Relaxed surfaces of HgLi2 (P6222)

Miller indices refer to the conventional cell with roughly a = 5.0 Å, c = 7.2 Å. A slab's termination, or an adsorbate's site, needn't be the most stable one. Unless it was free, the lattice is the bulk crystal's, which may come from another functional.

A (0001) slab (6 Hg and 12 Li atoms), relaxed in r2SCAN:
18
Lattice="4.9856 0 0 -2.4928 4.3177 0 0 0 26.2415" pbc="T T F"
Li 3.743 0.742 6.95
Li -1.25 3.576 6.95
Hg 1.246 2.159 7.185
Hg -1.246 2.159 9.429
Li 1.281 0.666 9.509
Li 1.212 3.651 9.509
Li -0.012 1.467 11.873
Li 2.505 2.851 11.873
Hg 2.493 0 11.966
Hg 1.246 2.159 14.276
Li 3.721 0.744 14.368
Li -1.229 3.573 14.368
Li 1.218 0.776 16.733
Li 1.275 3.541 16.733
Hg -1.246 2.159 16.813
Hg 2.493 0 19.057
Li -0.021 1.447 19.292
Li 2.513 2.87 19.292

A (10-11) slab (9 Hg and 18 Li atoms), relaxed in r2SCAN:
27
Lattice="4.9856 0 0 2.4928 8.4476 0 0 0 25.2487" pbc="T T F"
Li 3.73 7.835 7.127
Li 5.156 4.669 7.574
Li 3.616 1.573 8.05
Hg 6.244 7.154 8.338
Hg 2.568 4.065 8.879
Hg 1.19 0.93 9.398
Li 3.787 6.422 9.505
Li 4.944 3.312 10.122
Li 3.751 0.274 10.674
Li 6.274 5.784 10.891
Li 2.413 2.651 11.354
Li 3.717 7.943 11.88
Hg 3.735 5.046 12.026
Hg 4.934 1.954 12.624
Hg 6.228 7.309 13.223
Li 6.21 4.412 13.368
Li 2.413 1.256 13.895
Li 3.781 6.572 14.358
Li 3.751 3.634 14.575
Li 4.944 0.595 15.127
Li 6.28 5.934 15.743
Hg 1.19 2.978 15.85
Hg 5.061 8.29 16.369
Hg 3.751 5.201 16.911
Li 3.616 2.335 17.199
Li 2.663 7.686 17.675
Li 6.223 4.52 18.121

A (10-10) slab (18 Hg and 36 Li atoms), relaxed in r2SCAN:
54
Lattice="7.2609 0 0 0 9.9713 0 0 0 27.093" pbc="T T F"
Hg 4.877 7.442 7.546
Li 2.391 1.361 7.737
Li 0.195 3.665 7.727
Li 2.29 6.261 7.718
Li 0.234 8.695 7.665
Li 4.78 4.845 8.501
Li 4.995 0.028 8.61
Hg 7.198 6.165 9.136
Hg 0.066 1.278 9.201
Hg 2.525 8.806 9.168
Hg 2.445 3.727 9.26
Li 4.884 2.44 9.939
Li 4.827 7.452 10.214
Li 0.027 8.742 10.512
Li 2.522 1.23 10.631
Li 7.191 3.778 10.622
Li 2.324 6.253 10.588
Hg 4.724 4.945 11.338
Hg 4.893 9.943 11.471
Li 0.068 1.232 12.104
Li 2.317 3.765 12.136
Li 7.115 6.214 12.068
Li 2.39 8.767 12.085
Li 4.848 2.484 12.812
Li 4.708 7.467 12.993
Hg 2.452 1.246 13.547
Hg 2.238 6.232 13.547
Hg 7.211 8.703 13.495
Hg 7.211 3.761 13.598
Li 4.708 4.997 14.1
Li 4.848 0.008 14.281
Li 0.068 1.26 14.989
Li 2.39 3.697 15.008
Li 7.115 6.25 15.026
Li 2.317 8.699 14.957
Hg 4.893 2.521 15.622
Hg 4.724 7.519 15.755
Li 2.522 1.263 16.462
Li 2.324 6.211 16.505
Li 7.191 8.686 16.471
Li 0.027 3.722 16.581
Li 4.827 5.012 16.88
Li 4.884 0.053 17.154
Hg 2.445 8.737 17.833
Hg 0.066 1.214 17.892
Hg 2.525 3.658 17.925
Hg 7.198 6.299 17.957
Li 4.995 2.465 18.483
Li 4.78 7.619 18.592
Li 2.391 1.132 19.356
Li 0.234 3.769 19.428
Li 2.29 6.203 19.375
Li 0.195 8.799 19.366
Hg 4.877 5.022 19.548

A (11-22) slab (15 Hg and 30 Li atoms), relaxed in r2SCAN with the first 15 atoms held:
45
Lattice="8.6354 0 0 0 8.8078 0 0 0 23.086" pbc="T T F"
Hg 2.159 7.275 9.83
Li 5.052 7.289 9.81
Li 7.901 7.261 9.851
Li 0.734 0.449 11.221
Li 3.584 0.477 11.18
Hg 6.477 0.463 11.2
Li 1.468 3.164 11.543
Hg 4.318 3.164 11.543
Li 7.167 3.164 11.543
Li 0.734 5.878 11.865
Li 3.584 5.85 11.906
Hg 6.477 5.864 11.885
Li 7.901 7.874 13.235
Li 5.052 7.845 13.276
Hg 2.159 7.86 13.256
Li 3.826 3.076 6.97
Li 0.706 3.093 7.185
Hg 6.549 3.036 7.347
Li 6.976 5.962 7.264
Li 1.496 5.935 7.525
Li 3.72 8.57 7.546
Hg 4.221 5.801 7.597
Li 0.675 8.755 7.651
Hg 6.556 8.739 7.844
Hg 2.275 1.695 8.988
Li 5.031 1.786 9.288
Li 8.062 1.829 9.309
Li 2.783 4.359 9.443
Hg 8.575 4.614 9.428
Li 5.779 4.545 9.545
Li 5.779 1.782 13.541
Li 2.783 1.968 13.643
Hg 8.575 1.713 13.658
Li 5.031 4.541 13.798
Li 8.062 4.498 13.777
Hg 2.275 4.632 14.098
Hg 6.556 6.396 15.242
Li 0.675 6.38 15.435
Hg 4.221 0.526 15.489
Li 3.72 6.565 15.54
Li 1.496 0.392 15.561
Hg 6.549 3.291 15.739
Li 6.976 0.365 15.822
Li 0.706 3.234 15.901
Li 3.826 3.251 16.115

A (10-12) slab (12 Hg and 24 Li atoms), relaxed in r2SCAN:
36
Lattice="4.9856 0 0 0 11.2823 0 0 0 25.2364" pbc="T T F"
Li 3.468 1.156 6.992
Li 0.198 4.048 7.445
Li 3.886 7.152 7.936
Hg 1.121 0.016 8.041
Hg 2.616 3.229 8.534
Li 3.659 10.128 8.758
Hg 1.418 6.1 8.923
Li 1.195 8.817 9.42
Li 4.954 2.024 9.454
Li 3.914 5.223 9.927
Li 2.54 0.945 10.297
Hg 3.708 7.958 10.63
Li 1.307 4.045 10.879
Hg 4.951 10.94 11.111
Hg 3.718 3.046 11.741
Li 1.24 6.925 11.69
Li 2.329 9.906 12.072
Li 1.138 1.741 12.602
Li 3.63 5.857 12.634
Li 4.821 8.975 13.165
Li 3.733 0.673 13.546
Hg 1.225 4.553 13.495
Hg 2.458 7.941 14.125
Li 3.8 3.554 14.357
Hg 1.215 10.923 14.607
Li 0.047 6.654 14.939
Li 1.421 2.375 15.309
Li 2.461 5.575 15.783
Li 3.687 10.064 15.817
Hg 3.911 1.499 16.314
Li 1.166 8.753 16.478
Hg 0.123 4.37 16.702
Hg 3.614 7.583 17.195
Li 1.393 0.447 17.301
Li 2.69 3.55 17.792
Li 0.975 6.443 18.245

A (11-21) slab (15 Hg and 30 Li atoms), relaxed in r2SCAN with the first 9 atoms held:
45
Lattice="8.6354 0 0 4.3177 7.6769 0 0 0 24.4038" pbc="T T F"
Li 5.052 7.141 11.785
Li 7.901 7.125 11.832
Hg 10.794 7.133 11.809
Li 2.85 4.439 12.202
Li 5.786 4.439 12.202
Hg 8.635 4.439 12.202
Hg 2.159 1.745 12.595
Li 5.052 1.737 12.618
Li 7.901 1.753 12.571
Li 3.573 0.846 7.027
Li 0.57 0.999 7.092
Li 11.553 5.747 7.196
Hg 6.443 0.842 7.314
Li 6.033 5.974 7.554
Li 7.917 3.351 7.654
Hg 8.812 5.953 7.671
Hg 2.137 3.178 7.845
Li 4.988 3.203 7.846
Hg 2.118 0.215 9.444
Li 7.884 0.015 9.452
Li 4.955 0.224 9.557
Hg 4.434 5.11 9.734
Li 10.306 5.208 9.849
Li 7.285 5.122 9.869
Li 3.56 2.505 10.233
Hg 6.466 2.511 10.185
Li 9.267 2.511 10.214
Hg 6.466 6.368 14.219
Li 9.267 6.368 14.19
Li 12.195 6.373 14.171
Li 7.285 3.756 14.535
Li 10.306 3.67 14.555
Hg 4.434 3.768 14.67
Li 0.638 0.978 14.846
Hg 6.435 0.986 14.96
Li 3.567 1.186 14.952
Li 4.988 5.675 16.558
Hg 10.773 5.7 16.559
Hg 8.812 2.925 16.733
Li 6.033 2.904 16.85
Li 7.917 5.527 16.75
Hg 2.126 0.359 17.09
Li 2.918 3.131 17.208
Li 4.887 0.202 17.311
Li 7.891 0.355 17.377

A (22-43) slab (30 Hg and 60 Li atoms), relaxed in r2SCAN with the first 36 atoms held:
90
Lattice="8.6354 0 0 4.3177 16.3343 0 0 0 24.1571" pbc="T T F"
Li 0.734 1.439 10.438
Li 3.584 1.462 10.394
Hg 6.477 1.45 10.416
Li 1.468 4.173 10.416
Hg 4.318 4.173 10.416
Li 7.167 4.173 10.416
Li 3.584 6.884 10.438
Hg 6.477 6.895 10.416
Li 9.369 6.906 10.394
Li 5.052 9.035 11.547
Hg 10.794 9.047 11.524
Li 7.901 9.058 11.502
Li 5.786 11.769 11.524
Hg 8.635 11.769 11.524
Li 11.485 11.769 11.524
Li 5.052 14.503 11.502
Li 7.901 14.48 11.547
Hg 10.794 14.491 11.524
Hg 2.159 0.309 12.633
Li 7.901 0.32 12.611
Li 2.85 3.031 12.633
Li 5.786 3.031 12.633
Hg 8.635 3.031 12.633
Hg 2.159 5.754 12.633
Li 5.052 5.765 12.611
Li 5.052 0.298 12.655
Li 7.901 5.742 12.655
Li 3.584 7.917 13.719
Hg 6.477 7.905 13.741
Hg 4.318 10.628 13.741
Li 7.167 10.628 13.741
Li 10.103 10.628 13.741
Hg 6.477 13.35 13.741
Li 9.369 13.362 13.719
Li 9.369 7.894 13.763
Li 3.584 13.339 13.763
Li 11.353 13.718 6.858
Li 3.57 0.364 7.011
Li 8.173 11.266 7.016
Li 0.581 0.437 7.076
Li 5.034 11.071 7.152
Li 5.882 13.966 7.154
Hg 6.432 0.235 7.268
Hg 10.885 10.898 7.324
Hg 8.636 14.034 7.348
Li 2.799 5.237 7.996
Li 7.991 7.972 7.955
Li 7.912 2.618 8.084
Li 4.96 8.096 8.1
Hg 2.129 2.527 8.176
Li 4.988 2.543 8.253
Li 5.894 5.318 8.261
Hg 8.656 5.254 8.304
Hg 2.194 7.995 8.261
Hg 6.561 10.042 9.187
Hg 4.343 12.847 9.205
Li 7.169 12.729 9.308
Li 10.172 12.861 9.324
Li 12.216 15.469 9.278
Hg 6.47 15.62 9.264
Li 9.317 15.648 9.443
Li 3.717 10.124 9.481
Li 9.329 10.104 9.45
Li 3.717 4.677 14.677
Li 9.33 4.699 14.706
Li 4.996 15.487 14.713
Li 1.538 1.94 14.835
Li 7.169 2.071 14.851
Hg 10.783 15.514 14.892
Li 7.893 15.665 14.879
Hg 4.344 1.952 14.954
Hg 6.561 4.759 14.972
Hg 8.654 9.543 15.85
Hg 2.198 6.81 15.896
Li 5.892 9.483 15.894
Li 4.986 12.258 15.904
Hg 10.758 12.278 15.982
Li 4.96 6.704 16.06
Li 7.905 12.182 16.072
Li 7.993 6.826 16.206
Li 2.796 9.566 16.162
Hg 8.643 0.764 16.811
Hg 2.25 3.907 16.832
Hg 6.425 14.574 16.895
Li 5.886 0.834 17.005
Li 5.033 3.729 17.005
Li 8.173 3.529 17.138
Li 9.208 14.365 17.079
Li 12.201 14.438 17.144
Li 2.72 1.088 17.303

A (11-23) slab (18 Hg and 36 Li atoms), relaxed in r2SCAN with the first 18 atoms held:
54
Lattice="8.6354 0 0 4.3177 10.4234 0 0 0 23.7079" pbc="T T F"
Li 5.052 5.867 10.543
Li 7.901 9.342 10.543
Li 7.901 5.832 10.578
Hg 10.794 5.85 10.56
Li 5.052 9.306 10.578
Hg 10.794 9.324 10.56
Li 1.468 1.481 11.429
Hg 4.318 1.481 11.429
Li 7.167 1.481 11.429
Li 3.584 4.043 12.314
Hg 6.477 4.061 12.297
Li 9.369 4.079 12.279
Hg 6.477 7.536 12.297
Li 9.369 7.518 12.314
Li 3.584 7.553 12.279
Hg 4.318 10.116 13.165
Li 7.167 10.116 13.165
Li 10.103 10.116 13.165
Li 3.892 2.27 6.893
Li 5.016 9.314 6.911
Li 8.084 9.281 6.905
Li 9.383 2.25 7.078
Hg 10.864 9.538 7.294
Hg 6.605 2.3 7.394
Li 7.146 5.164 7.701
Li 10.282 5.097 7.911
Hg 4.396 4.856 7.989
Hg 2.27 0.503 8.575
Li 3.582 7.508 8.691
Hg 6.493 7.642 8.734
Li 9.335 7.677 8.865
Li 5.017 0.633 8.971
Li 8.14 0.636 8.959
Li 2.845 3.089 9.531
Hg 8.678 3.397 9.577
Li 5.845 3.29 9.781
Li 5.006 2.349 13.901
Li 8.04 2.302 13.908
Li 5.085 5.674 13.96
Hg 10.791 5.741 14.137
Li 7.906 5.769 14.115
Hg 2.236 2.224 14.194
Li 5.797 8.389 14.837
Hg 8.56 8.286 14.93
Li 11.418 8.718 15.105
Hg 6.488 0.962 15.716
Hg 6.559 3.961 15.707
Li 0.641 0.611 15.809
Li 9.339 3.869 15.85
Li 3.801 0.408 15.904
Li 3.699 3.851 15.946
Hg 4.216 6.661 16.288
Li 10.054 6.75 16.637
Li 6.916 6.513 16.757
